Relaxed point defects in TaHf3C4 (Pm-3m)

Each is one defect in a periodic cell, named by the atoms that it adds and removes. Nearby atoms may have rearranged, and its site needn't be the most stable one. Unless it was free, the lattice is the bulk crystal's, which may come from another functional.

One C vacancy (C35Hf27Ta9), relaxed in r2SCAN:
71
Lattice="0 -4.5891 -9.1782 -9.1782 0 4.5891 -4.5891 9.1782 0" pbc="T T T"
Hf -4.591 -2.301 -6.871
C -2.295 -2.286 -6.884
C -4.589 0 -6.884
Hf -2.297 -0.006 -6.876
C -6.883 2.286 -6.883
Hf -4.588 2.301 -6.896
C -9.184 4.589 -6.861
Hf -6.884 4.589 -6.884
C -4.584 4.59 -6.906
C -9.176 -2.314 -4.59
C -4.59 -2.313 -4.588
Hf -2.285 -2.28 -4.587
Hf -6.881 -2.226 -4.586
C -11.47 0.032 -4.591
Ta -9.178 0 -4.589
C -6.887 -0.032 -4.587
Ta -4.576 0.006 -4.582
C -2.288 0.003 -4.593
Hf -11.476 2.226 -4.592
C -9.18 2.314 -4.588
Hf -6.871 2.265 -4.587
C -4.588 2.295 -4.59
Hf -2.299 2.29 -4.585
Ta -9.009 4.579 -4.587
C -6.892 4.585 -4.589
Ta -4.612 4.584 -4.581
Hf -9.177 -2.301 -2.301
C -6.883 -2.303 -2.301
C -9.178 0 -2.295
Hf -6.881 0.004 -2.275
C -4.592 -0.001 -2.293
Hf -2.307 0.002 -2.308
C -11.472 2.304 -2.305
Hf -9.181 2.301 -2.3
C -6.88 2.287 -2.29
Hf -4.589 2.295 -2.295
C -2.298 2.303 -2.299
C -9.179 4.588 -2.311
Hf -6.871 4.587 -2.281
C -4.586 4.59 -2.296
Hf -9.179 6.872 -2.302
C -6.884 6.884 -2.295
Hf -4.588 6.895 -2.287
Hf -11.475 4.588 -2.23
C -9.176 -2.294 0
Ta -9.198 -0.001 -0.004
C -6.887 0 0.031
Ta -4.566 0.005 -0.008
C -2.286 0.004 0
Ta -0.169 0.01 -0.002
C -9.178 2.295 0
Hf -6.879 2.299 -0.004
C -4.59 2.294 0.001
Hf -2.308 2.324 -0.002
C -11.469 4.589 -0.031
Ta -9.158 4.59 0.004
C -6.89 4.586 0.004
Ta -4.603 4.583 -0.008
Hf -11.473 6.884 0
C -9.18 6.883 0
Hf -6.894 6.869 -0.003
C -4.588 6.902 -0.001
Hf -6.881 0.001 2.23
C -9.177 0.001 2.311
Hf -9.176 2.288 2.3
C -6.884 2.285 2.305
Hf -11.475 4.585 2.275
C -9.179 4.589 2.295
Hf -6.881 4.595 2.287
C -11.473 6.892 2.301
Hf -9.179 6.89 2.301
